Relaxed structures from a DFT study of these cases:
- a 2-atom Rh cluster on bare wurtzite ZnO(10-10)
- a single Rh adatom on bare wurtzite ZnO(10-10)
- a 3-atom Rh cluster on bare wurtzite ZnO(10-10)
- a 4-atom Rh cluster on bare wurtzite ZnO(10-10)
- a 5-atom Rh cluster on bare wurtzite ZnO(10-10)
- a 6-atom Rh cluster on bare wurtzite ZnO(10-10)

They can include metastable forms and reference structures, such as a clean host or a free molecule. Learned potentials proposed many of the starting structures, and made any amorphous part.

A slab (O64Rh2Zn64, net moment 4 μB), relaxed in rev-vdW-DF2 with the first 64 atoms held:
130
Lattice="12.9027 0 0 0 10.3924 0 0 0 27.8" pbc="T T F"
O 1.607 1.972 2
O 4.833 1.972 2
O 8.059 1.972 2
O 11.284 1.972 2
O 1.607 7.168 2
O 4.833 7.168 2
O 8.059 7.168 2
O 11.284 7.168 2
Zn 1.607 0.163 2.344
Zn 4.833 0.163 2.344
Zn 8.059 0.163 2.344
Zn 11.284 0.163 2.344
Zn 1.607 5.359 2.344
Zn 4.833 5.359 2.344
Zn 8.059 5.359 2.344
Zn 11.284 5.359 2.344
Zn 3.22 2.578 2.815
Zn 6.446 2.578 2.815
Zn 9.671 2.578 2.815
Zn 12.897 2.578 2.815
Zn 3.22 7.774 2.815
Zn 6.446 7.774 2.815
Zn 9.671 7.774 2.815
Zn 12.897 7.774 2.815
O 3.22 4.541 2.964
O 6.446 4.541 2.964
O 9.671 4.541 2.964
O 12.897 4.541 2.964
O 3.22 9.737 2.964
O 6.446 9.737 2.964
O 9.671 9.737 2.964
O 12.897 9.737 2.964
O 3.22 1.941 4.765
O 6.446 1.941 4.765
O 9.671 1.941 4.765
O 12.897 1.941 4.765
O 3.22 7.137 4.765
O 6.446 7.137 4.765
O 9.671 7.137 4.765
O 12.897 7.137 4.765
Zn 3.22 5.179 4.878
Zn 6.446 5.179 4.878
Zn 9.671 5.179 4.878
Zn 12.897 5.179 4.878
Zn 3.22 10.376 4.878
Zn 6.446 10.376 4.878
Zn 9.671 10.376 4.878
Zn 12.897 10.376 4.878
Zn 1.607 2.556 5.675
Zn 4.833 2.556 5.675
Zn 8.059 2.556 5.675
Zn 11.284 2.556 5.675
Zn 1.607 7.752 5.675
Zn 4.833 7.752 5.675
Zn 8.059 7.752 5.675
Zn 11.284 7.752 5.675
O 1.607 4.53 5.758
O 4.833 4.53 5.758
O 8.059 4.53 5.758
O 11.284 4.53 5.758
O 1.607 9.726 5.758
O 4.833 9.726 5.758
O 8.059 9.726 5.758
O 11.284 9.726 5.758
O 1.597 1.942 7.585
O 4.843 1.942 7.585
O 8.062 1.933 7.588
O 11.281 1.933 7.588
O 1.608 7.13 7.572
O 4.832 7.13 7.572
O 8.038 7.138 7.603
O 11.305 7.138 7.603
Zn 1.609 5.158 7.654
Zn 4.831 5.158 7.654
Zn 8.058 5.157 7.67
Zn 11.284 5.157 7.67
Zn 1.588 10.343 7.66
Zn 4.852 10.342 7.66
Zn 8.063 10.329 7.672
Zn 11.28 10.329 7.672
Zn 3.22 2.51 8.512
Zn 6.453 2.551 8.515
Zn 9.671 2.576 8.506
Zn 12.89 2.551 8.515
Zn 9.671 7.746 8.518
Zn 3.22 7.823 8.498
O 0.007 4.531 8.632
O 3.22 4.493 8.606
O 6.433 4.531 8.632
O 9.671 4.55 8.641
Zn 0.035 7.765 8.566
Zn 6.405 7.765 8.566
O 6.45 9.742 8.62
O 9.671 9.724 8.622
O 12.892 9.742 8.62
O 3.22 9.794 8.588
O 3.22 7.173 10.329
O 9.672 1.931 10.437
Zn 3.22 5.248 10.434
O 0 1.914 10.457
O 3.22 1.906 10.471
O 6.44 1.914 10.457
Zn 6.498 5.198 10.538
Zn 12.845 5.199 10.538
O 0.034 7.146 10.482
O 6.407 7.146 10.482
O 9.671 7.128 10.468
Zn 9.671 5.157 10.628
Zn 3.22 10.245 10.584
Zn 0.028 10.287 10.603
Zn 6.412 10.288 10.603
Zn 9.671 10.34 10.587
Zn 1.607 2.666 11.141
Zn 4.833 2.666 11.141
Zn 8.059 2.716 11.123
Zn 11.284 2.716 11.123
Zn 8.035 7.943 11.12
Zn 11.308 7.942 11.12
O 1.614 4.544 11.475
O 4.826 4.545 11.475
O 8.04 4.542 11.479
O 11.302 4.543 11.479
Zn 1.698 7.789 11.515
Zn 4.743 7.789 11.514
O 1.617 9.686 11.453
O 4.824 9.686 11.453
O 8.059 9.771 11.459
O 11.284 9.771 11.459
Rh 2.055 5.796 13.09
Rh 4.385 5.796 13.09

A slab (O64Rh3Zn64, net moment 5 μB), relaxed in r2SCAN+rVV10 with the first 64 atoms held:
131
Lattice="12.9027 0 0 0 10.3924 0 0 0 27.8" pbc="T T F"
O 1.607 1.972 2
O 4.833 1.972 2
O 8.059 1.972 2
O 11.284 1.972 2
O 1.607 7.168 2
O 4.833 7.168 2
O 8.059 7.168 2
O 11.284 7.168 2
Zn 1.607 0.163 2.344
Zn 4.833 0.163 2.344
Zn 8.059 0.163 2.344
Zn 11.284 0.163 2.344
Zn 1.607 5.359 2.344
Zn 4.833 5.359 2.344
Zn 8.059 5.359 2.344
Zn 11.284 5.359 2.344
Zn 3.22 2.578 2.815
Zn 6.446 2.578 2.815
Zn 9.671 2.578 2.815
Zn 12.897 2.578 2.815
Zn 3.22 7.774 2.815
Zn 6.446 7.774 2.815
Zn 9.671 7.774 2.815
Zn 12.897 7.774 2.815
O 3.22 4.541 2.964
O 6.446 4.541 2.964
O 9.671 4.541 2.964
O 12.897 4.541 2.964
O 3.22 9.737 2.964
O 6.446 9.737 2.964
O 9.671 9.737 2.964
O 12.897 9.737 2.964
O 3.22 1.941 4.765
O 6.446 1.941 4.765
O 9.671 1.941 4.765
O 12.897 1.941 4.765
O 3.22 7.137 4.765
O 6.446 7.137 4.765
O 9.671 7.137 4.765
O 12.897 7.137 4.765
Zn 3.22 5.179 4.878
Zn 6.446 5.179 4.878
Zn 9.671 5.179 4.878
Zn 12.897 5.179 4.878
Zn 3.22 10.376 4.878
Zn 6.446 10.376 4.878
Zn 9.671 10.376 4.878
Zn 12.897 10.376 4.878
Zn 1.607 2.556 5.675
Zn 4.833 2.556 5.675
Zn 8.059 2.556 5.675
Zn 11.284 2.556 5.675
Zn 1.607 7.752 5.675
Zn 4.833 7.752 5.675
Zn 8.059 7.752 5.675
Zn 11.284 7.752 5.675
O 1.607 4.53 5.758
O 4.833 4.53 5.758
O 8.059 4.53 5.758
O 11.284 4.53 5.758
O 1.607 9.726 5.758
O 4.833 9.726 5.758
O 8.059 9.726 5.758
O 11.284 9.726 5.758
O 4.803 1.934 7.53
O 8.084 1.933 7.532
O 1.627 1.941 7.582
O 11.257 1.942 7.586
Zn 4.781 5.163 7.617
Zn 8.11 5.162 7.618
O 1.616 7.124 7.571
O 4.804 7.13 7.554
O 8.088 7.13 7.554
O 11.28 7.122 7.569
Zn 4.802 10.367 7.617
Zn 8.09 10.364 7.617
Zn 1.614 5.139 7.659
Zn 11.277 5.137 7.658
Zn 1.623 10.357 7.656
Zn 11.274 10.358 7.655
Zn 6.444 2.64 8.338
Zn 6.446 7.711 8.406
Zn 12.898 7.777 8.438
O 6.445 9.666 8.422
Zn 3.25 2.576 8.518
Zn 9.633 2.57 8.528
Zn 12.895 2.56 8.456
O 6.445 4.596 8.457
Zn 3.217 7.774 8.476
Zn 9.679 7.773 8.472
O 3.226 4.544 8.602
O 9.666 4.538 8.598
O 12.897 4.525 8.558
O 3.236 9.736 8.605
O 9.66 9.735 8.598
O 12.899 9.738 8.555
O 6.434 1.944 10.109
Zn 6.457 0.014 10.213
Zn 6.445 5.133 10.342
O 6.445 7.125 10.342
O 12.89 1.938 10.389
O 3.258 1.961 10.42
O 9.605 1.959 10.439
O 3.278 7.121 10.404
O 9.626 7.113 10.396
O 12.9 7.126 10.355
Zn 12.895 5.152 10.506
Zn -0.001 10.356 10.516
Zn 3.256 0.005 10.558
Zn 3.288 5.126 10.566
Zn 9.605 5.119 10.561
Zn 9.642 10.39 10.553
Zn 11.256 2.744 10.997
Zn 1.619 2.752 10.995
Zn 1.625 7.918 10.966
Zn 11.271 7.919 10.964
Zn 4.867 8 10.991
Zn 8.035 7.99 10.979
Zn 4.918 2.511 11.331
Zn 7.928 2.486 11.337
O 1.623 4.574 11.319
O 11.267 4.566 11.318
O 1.632 9.734 11.306
O 11.268 9.734 11.302
O 7.951 9.813 11.34
O 4.923 4.492 11.365
O 7.972 4.489 11.356
O 4.954 9.826 11.364
Rh 6.326 0.955 12.741
Rh 6.467 3.842 12.95
Rh 6.171 2.281 14.667

A slab (O64Rh3Zn64, net moment 5 μB), relaxed in r2SCAN+rVV10 with the first 64 atoms held:
131
Lattice="12.9027 0 0 0 10.3924 0 0 0 27.8" pbc="T T F"
O 1.607 1.972 2
O 4.833 1.972 2
O 8.059 1.972 2
O 11.284 1.972 2
O 1.607 7.168 2
O 4.833 7.168 2
O 8.059 7.168 2
O 11.284 7.168 2
Zn 1.607 0.163 2.344
Zn 4.833 0.163 2.344
Zn 8.059 0.163 2.344
Zn 11.284 0.163 2.344
Zn 1.607 5.359 2.344
Zn 4.833 5.359 2.344
Zn 8.059 5.359 2.344
Zn 11.284 5.359 2.344
Zn 3.22 2.578 2.815
Zn 6.446 2.578 2.815
Zn 9.671 2.578 2.815
Zn 12.897 2.578 2.815
Zn 3.22 7.774 2.815
Zn 6.446 7.774 2.815
Zn 9.671 7.774 2.815
Zn 12.897 7.774 2.815
O 3.22 4.541 2.964
O 6.446 4.541 2.964
O 9.671 4.541 2.964
O 12.897 4.541 2.964
O 3.22 9.737 2.964
O 6.446 9.737 2.964
O 9.671 9.737 2.964
O 12.897 9.737 2.964
O 3.22 1.941 4.765
O 6.446 1.941 4.765
O 9.671 1.941 4.765
O 12.897 1.941 4.765
O 3.22 7.137 4.765
O 6.446 7.137 4.765
O 9.671 7.137 4.765
O 12.897 7.137 4.765
Zn 3.22 5.179 4.878
Zn 6.446 5.179 4.878
Zn 9.671 5.179 4.878
Zn 12.897 5.179 4.878
Zn 3.22 10.376 4.878
Zn 6.446 10.376 4.878
Zn 9.671 10.376 4.878
Zn 12.897 10.376 4.878
Zn 1.607 2.556 5.675
Zn 4.833 2.556 5.675
Zn 8.059 2.556 5.675
Zn 11.284 2.556 5.675
Zn 1.607 7.752 5.675
Zn 4.833 7.752 5.675
Zn 8.059 7.752 5.675
Zn 11.284 7.752 5.675
O 1.607 4.53 5.758
O 4.833 4.53 5.758
O 8.059 4.53 5.758
O 11.284 4.53 5.758
O 1.607 9.726 5.758
O 4.833 9.726 5.758
O 8.059 9.726 5.758
O 11.284 9.726 5.758
O 4.832 7.123 7.54
O 8.06 7.123 7.54
O 1.601 1.93 7.559
O 4.82 1.94 7.559
O 8.071 1.94 7.559
O 11.29 1.93 7.559
Zn 1.61 5.168 7.642
Zn 4.839 5.166 7.63
Zn 8.052 5.166 7.63
Zn 11.281 5.168 7.642
O 1.629 7.137 7.579
O 11.262 7.137 7.579
Zn 1.602 10.339 7.643
Zn 11.289 10.339 7.643
Zn 4.813 10.353 7.631
Zn 8.079 10.353 7.631
Zn 6.446 2.533 8.435
Zn 3.208 2.569 8.442
Zn 9.683 2.569 8.443
Zn 12.897 2.585 8.44
Zn 6.446 7.823 8.426
Zn 3.266 7.774 8.502
Zn 9.625 7.774 8.502
Zn 12.897 7.762 8.452
O 3.214 9.737 8.546
O 9.677 9.737 8.547
O 6.446 9.78 8.505
O 3.233 4.533 8.568
O 6.446 4.496 8.555
O 9.658 4.533 8.568
O 12.897 4.546 8.567
O 12.897 9.724 8.554
O 6.446 7.162 10.226
O 3.203 1.909 10.355
O 6.446 1.895 10.359
O 9.688 1.909 10.355
O 12.897 1.933 10.352
Zn 6.446 5.251 10.381
O 12.897 7.134 10.379
O 3.277 7.157 10.399
O 9.614 7.157 10.399
Zn 3.186 5.217 10.456
Zn 9.705 5.217 10.456
Zn 12.897 5.173 10.526
Zn 3.239 10.297 10.502
Zn 6.446 10.25 10.467
Zn 9.653 10.297 10.503
Zn 12.897 10.35 10.5
Zn 4.826 2.63 10.979
Zn 8.066 2.63 10.979
Zn 1.602 2.742 10.975
Zn 11.289 2.742 10.975
Zn 1.637 7.938 10.982
Zn 11.255 7.938 10.982
O 4.832 4.483 11.333
O 8.059 4.483 11.333
O 1.626 4.553 11.332
O 11.266 4.553 11.333
O 4.838 9.721 11.316
O 8.053 9.721 11.316
O 1.603 9.754 11.321
O 11.288 9.754 11.321
Zn 4.937 7.822 11.405
Zn 7.954 7.822 11.405
Rh 5.175 5.765 12.933
Rh 7.716 5.765 12.933
Rh 6.445 7.7 13.618

A slab (O64Rh3Zn64, net moment 5 μB), relaxed in r2SCAN+rVV10 with the first 64 atoms held:
131
Lattice="12.9027 0 0 0 10.3924 0 0 0 27.8" pbc="T T F"
O 1.607 1.972 2
O 4.833 1.972 2
O 8.059 1.972 2
O 11.284 1.972 2
O 1.607 7.168 2
O 4.833 7.168 2
O 8.059 7.168 2
O 11.284 7.168 2
Zn 1.607 0.163 2.344
Zn 4.833 0.163 2.344
Zn 8.059 0.163 2.344
Zn 11.284 0.163 2.344
Zn 1.607 5.359 2.344
Zn 4.833 5.359 2.344
Zn 8.059 5.359 2.344
Zn 11.284 5.359 2.344
Zn 3.22 2.578 2.815
Zn 6.446 2.578 2.815
Zn 9.671 2.578 2.815
Zn 12.897 2.578 2.815
Zn 3.22 7.774 2.815
Zn 6.446 7.774 2.815
Zn 9.671 7.774 2.815
Zn 12.897 7.774 2.815
O 3.22 4.541 2.964
O 6.446 4.541 2.964
O 9.671 4.541 2.964
O 12.897 4.541 2.964
O 3.22 9.737 2.964
O 6.446 9.737 2.964
O 9.671 9.737 2.964
O 12.897 9.737 2.964
O 3.22 1.941 4.765
O 6.446 1.941 4.765
O 9.671 1.941 4.765
O 12.897 1.941 4.765
O 3.22 7.137 4.765
O 6.446 7.137 4.765
O 9.671 7.137 4.765
O 12.897 7.137 4.765
Zn 3.22 5.179 4.878
Zn 6.446 5.179 4.878
Zn 9.671 5.179 4.878
Zn 12.897 5.179 4.878
Zn 3.22 10.376 4.878
Zn 6.446 10.376 4.878
Zn 9.671 10.376 4.878
Zn 12.897 10.376 4.878
Zn 1.607 2.556 5.675
Zn 4.833 2.556 5.675
Zn 8.059 2.556 5.675
Zn 11.284 2.556 5.675
Zn 1.607 7.752 5.675
Zn 4.833 7.752 5.675
Zn 8.059 7.752 5.675
Zn 11.284 7.752 5.675
O 1.607 4.53 5.758
O 4.833 4.53 5.758
O 8.059 4.53 5.758
O 11.284 4.53 5.758
O 1.607 9.726 5.758
O 4.833 9.726 5.758
O 8.059 9.726 5.758
O 11.284 9.726 5.758
O 4.806 1.909 7.52
O 8.074 1.934 7.533
O 1.626 1.937 7.577
O 11.273 1.937 7.568
Zn 4.795 5.165 7.621
Zn 8.099 5.177 7.614
O 1.606 7.107 7.56
O 4.825 7.136 7.562
O 8.075 7.145 7.559
O 11.277 7.126 7.569
Zn 4.828 10.339 7.646
Zn 1.61 10.354 7.647
Zn 8.055 10.364 7.637
Zn 11.269 10.354 7.647
Zn 1.624 5.125 7.662
Zn 11.291 5.145 7.654
Zn 6.426 2.612 8.356
Zn 6.45 7.766 8.427
Zn 12.901 7.771 8.44
Zn -0.001 2.558 8.451
Zn 3.259 2.554 8.505
Zn 9.649 2.599 8.456
O 6.454 4.575 8.456
Zn 3.209 7.754 8.46
Zn 9.675 7.771 8.468
O 3.239 4.52 8.593
O 12.901 4.521 8.563
O 9.667 4.562 8.592
O 3.216 9.713 8.565
O 6.456 9.714 8.555
O 9.652 9.734 8.588
O 12.888 9.731 8.553
O 6.392 1.97 10.15
O 9.659 1.965 10.345
Zn 6.457 5.132 10.333
O 6.479 7.121 10.348
Zn 6.363 0.052 10.436
O 3.256 1.929 10.401
O 12.888 1.926 10.378
O 3.228 7.042 10.363
O 9.625 7.146 10.402
O 12.896 7.115 10.353
Zn 9.687 0.014 10.498
Zn 0.018 5.147 10.512
Zn 9.627 5.154 10.549
Zn 12.888 10.348 10.511
Zn 3.213 10.357 10.516
Zn 3.307 5.06 10.571
Zn 1.623 2.713 10.991
Zn 11.273 2.768 10.976
Zn 1.632 7.902 10.966
Zn 4.831 7.883 10.95
Zn 11.286 7.921 10.976
Zn 8.031 7.997 11.013
Zn 7.996 2.561 11.171
O 1.634 4.532 11.329
O 11.276 4.582 11.32
O 1.599 9.713 11.311
O 4.83 9.686 11.3
O 11.263 9.734 11.323
Zn 4.888 2.491 11.361
O 4.97 4.485 11.37
O 7.993 4.534 11.37
O 8.037 9.828 11.427
Rh 7.281 0.844 12.883
Rh 6.592 3.701 12.953
Rh 5.348 1.904 13.81

A slab (O64Rh3Zn64, net moment 3 μB), relaxed in r2SCAN+rVV10 with the first 64 atoms held:
131
Lattice="12.9027 0 0 0 10.3924 0 0 0 27.8" pbc="T T F"
O 1.607 1.972 2
O 4.833 1.972 2
O 8.059 1.972 2
O 11.284 1.972 2
O 1.607 7.168 2
O 4.833 7.168 2
O 8.059 7.168 2
O 11.284 7.168 2
Zn 1.607 0.163 2.344
Zn 4.833 0.163 2.344
Zn 8.059 0.163 2.344
Zn 11.284 0.163 2.344
Zn 1.607 5.359 2.344
Zn 4.833 5.359 2.344
Zn 8.059 5.359 2.344
Zn 11.284 5.359 2.344
Zn 3.22 2.578 2.815
Zn 6.446 2.578 2.815
Zn 9.671 2.578 2.815
Zn 12.897 2.578 2.815
Zn 3.22 7.774 2.815
Zn 6.446 7.774 2.815
Zn 9.671 7.774 2.815
Zn 12.897 7.774 2.815
O 3.22 4.541 2.964
O 6.446 4.541 2.964
O 9.671 4.541 2.964
O 12.897 4.541 2.964
O 3.22 9.737 2.964
O 6.446 9.737 2.964
O 9.671 9.737 2.964
O 12.897 9.737 2.964
O 3.22 1.941 4.765
O 6.446 1.941 4.765
O 9.671 1.941 4.765
O 12.897 1.941 4.765
O 3.22 7.137 4.765
O 6.446 7.137 4.765
O 9.671 7.137 4.765
O 12.897 7.137 4.765
Zn 3.22 5.179 4.878
Zn 6.446 5.179 4.878
Zn 9.671 5.179 4.878
Zn 12.897 5.179 4.878
Zn 3.22 10.376 4.878
Zn 6.446 10.376 4.878
Zn 9.671 10.376 4.878
Zn 12.897 10.376 4.878
Zn 1.607 2.556 5.675
Zn 4.833 2.556 5.675
Zn 8.059 2.556 5.675
Zn 11.284 2.556 5.675
Zn 1.607 7.752 5.675
Zn 4.833 7.752 5.675
Zn 8.059 7.752 5.675
Zn 11.284 7.752 5.675
O 1.607 4.53 5.758
O 4.833 4.53 5.758
O 8.059 4.53 5.758
O 11.284 4.53 5.758
O 1.607 9.726 5.758
O 4.833 9.726 5.758
O 8.059 9.726 5.758
O 11.284 9.726 5.758
O 1.617 1.946 7.574
O 4.836 1.936 7.552
O 8.056 1.936 7.553
O 11.274 1.946 7.574
Zn 1.597 5.149 7.638
Zn 11.293 5.149 7.638
Zn 4.826 5.154 7.63
Zn 8.066 5.154 7.63
O 1.604 7.125 7.559
O 4.828 7.127 7.559
O 8.063 7.127 7.559
O 11.287 7.125 7.56
Zn 1.606 10.364 7.639
Zn 4.835 10.359 7.639
Zn 8.057 10.359 7.639
Zn 11.285 10.364 7.639
Zn 3.216 7.785 8.434
Zn 6.446 7.775 8.432
Zn 9.675 7.784 8.435
Zn 12.897 7.774 8.445
Zn 3.248 2.569 8.481
Zn 6.446 2.571 8.468
Zn 9.644 2.57 8.481
Zn 12.897 2.58 8.453
O 3.217 4.535 8.543
O 6.446 4.539 8.53
O 9.674 4.536 8.545
O 3.218 9.74 8.546
O 6.446 9.725 8.538
O 9.673 9.739 8.547
O 12.897 9.734 8.548
O 12.897 4.542 8.573
O 6.445 1.933 10.32
O 3.207 7.129 10.345
O 6.447 7.114 10.343
O 9.683 7.128 10.347
O 12.898 1.948 10.37
O 3.259 1.951 10.382
O 9.634 1.951 10.383
Zn 6.447 5.145 10.42
Zn 3.156 5.164 10.445
Zn 9.733 5.163 10.448
O 12.897 7.122 10.362
Zn 12.896 5.154 10.53
Zn 3.223 10.372 10.493
Zn 6.445 10.363 10.481
Zn 9.669 10.373 10.492
Zn 12.897 10.375 10.492
Zn 1.629 2.725 11.002
Zn 11.264 2.725 11.002
Zn 4.832 7.93 10.964
Zn 8.059 7.934 10.964
Zn 1.603 7.962 10.97
Zn 11.288 7.961 10.971
Zn 4.88 2.534 11.289
Zn 8.012 2.532 11.287
O 4.8 4.608 11.267
O 8.09 4.604 11.271
O 4.834 9.742 11.298
O 8.057 9.745 11.299
O 1.607 9.77 11.311
O 11.284 9.77 11.311
O 1.606 4.541 11.354
O 11.284 4.541 11.354
Rh 5.192 3.99 13.2
Rh 7.68 3.984 13.201
Rh 6.432 2.693 14.694

A slab (O64Rh3Zn64, net moment 3 μB), relaxed in PBEsol with the first 64 atoms held:
131
Lattice="12.9027 0 0 0 10.3924 0 0 0 27.8" pbc="T T F"
O 1.607 1.972 2
O 4.833 1.972 2
O 8.059 1.972 2
O 11.284 1.972 2
O 1.607 7.168 2
O 4.833 7.168 2
O 8.059 7.168 2
O 11.284 7.168 2
Zn 1.607 0.163 2.344
Zn 4.833 0.163 2.344
Zn 8.059 0.163 2.344
Zn 11.284 0.163 2.344
Zn 1.607 5.359 2.344
Zn 4.833 5.359 2.344
Zn 8.059 5.359 2.344
Zn 11.284 5.359 2.344
Zn 3.22 2.578 2.815
Zn 6.446 2.578 2.815
Zn 9.671 2.578 2.815
Zn 12.897 2.578 2.815
Zn 3.22 7.774 2.815
Zn 6.446 7.774 2.815
Zn 9.671 7.774 2.815
Zn 12.897 7.774 2.815
O 3.22 4.541 2.964
O 6.446 4.541 2.964
O 9.671 4.541 2.964
O 12.897 4.541 2.964
O 3.22 9.737 2.964
O 6.446 9.737 2.964
O 9.671 9.737 2.964
O 12.897 9.737 2.964
O 3.22 1.941 4.765
O 6.446 1.941 4.765
O 9.671 1.941 4.765
O 12.897 1.941 4.765
O 3.22 7.137 4.765
O 6.446 7.137 4.765
O 9.671 7.137 4.765
O 12.897 7.137 4.765
Zn 3.22 5.179 4.878
Zn 6.446 5.179 4.878
Zn 9.671 5.179 4.878
Zn 12.897 5.179 4.878
Zn 3.22 10.376 4.878
Zn 6.446 10.376 4.878
Zn 9.671 10.376 4.878
Zn 12.897 10.376 4.878
Zn 1.607 2.556 5.675
Zn 4.833 2.556 5.675
Zn 8.059 2.556 5.675
Zn 11.284 2.556 5.675
Zn 1.607 7.752 5.675
Zn 4.833 7.752 5.675
Zn 8.059 7.752 5.675
Zn 11.284 7.752 5.675
O 1.607 4.53 5.758
O 4.833 4.53 5.758
O 8.059 4.53 5.758
O 11.284 4.53 5.758
O 1.607 9.726 5.758
O 4.833 9.726 5.758
O 8.059 9.726 5.758
O 11.284 9.726 5.758
O 4.829 7.121 7.542
O 8.063 7.121 7.542
O 1.601 1.929 7.562
O 4.823 1.944 7.566
O 8.069 1.944 7.566
O 11.29 1.929 7.562
Zn 1.607 5.168 7.644
Zn 4.843 5.163 7.639
Zn 8.048 5.163 7.639
Zn 11.284 5.168 7.644
O 1.63 7.138 7.584
O 11.261 7.138 7.584
Zn 1.603 10.336 7.647
Zn 11.289 10.336 7.647
Zn 4.813 10.354 7.635
Zn 8.079 10.354 7.635
Zn 12.897 2.583 8.449
Zn 6.446 7.822 8.423
Zn 6.446 2.542 8.45
Zn 3.207 2.568 8.451
Zn 9.685 2.568 8.452
Zn 3.267 7.771 8.516
Zn 9.624 7.771 8.516
Zn 12.897 7.763 8.457
O 6.446 9.781 8.511
O 3.231 4.534 8.574
O 6.446 4.506 8.594
O 9.661 4.534 8.574
O 12.897 4.545 8.577
O 3.215 9.734 8.555
O 9.676 9.735 8.555
O 12.897 9.726 8.565
O 6.446 7.177 10.226
O 3.194 1.897 10.366
O 6.446 1.878 10.374
O 9.698 1.897 10.366
O 12.897 1.93 10.365
Zn 6.446 5.266 10.431
O 12.897 7.129 10.387
O 3.279 7.155 10.423
O 9.613 7.156 10.423
Zn 3.167 5.218 10.459
Zn 9.725 5.218 10.459
Zn 12.897 5.172 10.54
Zn 6.446 10.229 10.479
Zn 3.235 10.284 10.517
Zn 9.657 10.284 10.517
Zn 12.897 10.349 10.517
Zn 4.823 2.602 10.986
Zn 8.069 2.602 10.986
Zn 1.601 2.755 10.974
Zn 11.291 2.755 10.975
Zn 1.634 7.949 10.974
Zn 11.258 7.95 10.974
O 4.792 4.454 11.346
O 8.1 4.455 11.346
O 4.836 9.72 11.335
O 8.056 9.72 11.335
O 1.601 9.758 11.348
O 11.291 9.758 11.349
O 1.619 4.559 11.364
O 11.272 4.559 11.364
Zn 4.957 7.827 11.433
Zn 7.935 7.827 11.433
Rh 5.199 5.732 12.861
Rh 7.696 5.732 12.862
Rh 6.447 7.537 13.693

A slab (O64Rh3Zn64, net moment 3 μB), relaxed in rev-vdW-DF2 with the first 64 atoms held:
131
Lattice="12.9027 0 0 0 10.3924 0 0 0 27.8" pbc="T T F"
O 1.607 1.972 2
O 4.833 1.972 2
O 8.059 1.972 2
O 11.284 1.972 2
O 1.607 7.168 2
O 4.833 7.168 2
O 8.059 7.168 2
O 11.284 7.168 2
Zn 1.607 0.163 2.344
Zn 4.833 0.163 2.344
Zn 8.059 0.163 2.344
Zn 11.284 0.163 2.344
Zn 1.607 5.359 2.344
Zn 4.833 5.359 2.344
Zn 8.059 5.359 2.344
Zn 11.284 5.359 2.344
Zn 3.22 2.578 2.815
Zn 6.446 2.578 2.815
Zn 9.671 2.578 2.815
Zn 12.897 2.578 2.815
Zn 3.22 7.774 2.815
Zn 6.446 7.774 2.815
Zn 9.671 7.774 2.815
Zn 12.897 7.774 2.815
O 3.22 4.541 2.964
O 6.446 4.541 2.964
O 9.671 4.541 2.964
O 12.897 4.541 2.964
O 3.22 9.737 2.964
O 6.446 9.737 2.964
O 9.671 9.737 2.964
O 12.897 9.737 2.964
O 3.22 1.941 4.765
O 6.446 1.941 4.765
O 9.671 1.941 4.765
O 12.897 1.941 4.765
O 3.22 7.137 4.765
O 6.446 7.137 4.765
O 9.671 7.137 4.765
O 12.897 7.137 4.765
Zn 3.22 5.179 4.878
Zn 6.446 5.179 4.878
Zn 9.671 5.179 4.878
Zn 12.897 5.179 4.878
Zn 3.22 10.376 4.878
Zn 6.446 10.376 4.878
Zn 9.671 10.376 4.878
Zn 12.897 10.376 4.878
Zn 1.607 2.556 5.675
Zn 4.833 2.556 5.675
Zn 8.059 2.556 5.675
Zn 11.284 2.556 5.675
Zn 1.607 7.752 5.675
Zn 4.833 7.752 5.675
Zn 8.059 7.752 5.675
Zn 11.284 7.752 5.675
O 1.607 4.53 5.758
O 4.833 4.53 5.758
O 8.059 4.53 5.758
O 11.284 4.53 5.758
O 1.607 9.726 5.758
O 4.833 9.726 5.758
O 8.059 9.726 5.758
O 11.284 9.726 5.758
O 1.601 1.932 7.584
O 4.823 1.943 7.585
O 8.069 1.943 7.585
O 11.291 1.932 7.584
O 1.629 7.14 7.606
O 4.831 7.125 7.567
O 8.06 7.125 7.568
O 11.262 7.14 7.606
Zn 1.605 5.159 7.669
Zn 4.84 5.155 7.66
Zn 8.051 5.155 7.66
Zn 11.286 5.159 7.669
Zn 1.601 10.329 7.671
Zn 4.814 10.342 7.659
Zn 8.078 10.342 7.659
Zn 11.29 10.329 7.671
Zn 6.446 2.528 8.504
Zn 3.208 2.554 8.509
Zn 9.683 2.554 8.509
Zn 12.897 2.571 8.51
Zn 6.446 7.8 8.501
Zn 12.897 7.752 8.518
O 3.229 4.534 8.629
O 6.446 4.506 8.635
O 9.662 4.533 8.629
O 12.897 4.547 8.641
Zn 3.266 7.759 8.573
Zn 9.626 7.759 8.573
O 3.214 9.736 8.613
O 9.677 9.736 8.613
O 12.897 9.729 8.626
O 6.446 9.775 8.569
O 6.446 7.172 10.329
O 3.196 1.902 10.44
O 6.446 1.881 10.442
O 9.696 1.902 10.44
O 12.897 1.932 10.444
Zn 3.173 5.201 10.533
Zn 6.446 5.247 10.491
Zn 9.718 5.201 10.533
O 12.897 7.13 10.465
O 3.282 7.152 10.497
O 9.61 7.152 10.497
Zn 6.446 10.222 10.549
Zn 12.897 5.162 10.625
Zn 3.234 10.277 10.591
Zn 9.657 10.277 10.591
Zn 12.897 10.339 10.597
Zn 4.825 2.582 11.131
Zn 8.066 2.582 11.131
Zn 1.602 2.733 11.124
Zn 11.289 2.733 11.125
Zn 1.637 7.928 11.123
Zn 11.254 7.928 11.123
O 4.837 9.727 11.446
O 8.055 9.727 11.446
O 4.81 4.458 11.452
O 8.081 4.458 11.451
O 1.625 4.558 11.482
O 11.265 4.558 11.482
O 1.602 9.756 11.466
O 11.289 9.756 11.466
Zn 4.948 7.819 11.561
Zn 7.944 7.819 11.561
Rh 5.188 5.72 13.022
Rh 7.706 5.72 13.022
Rh 6.447 7.543 13.866
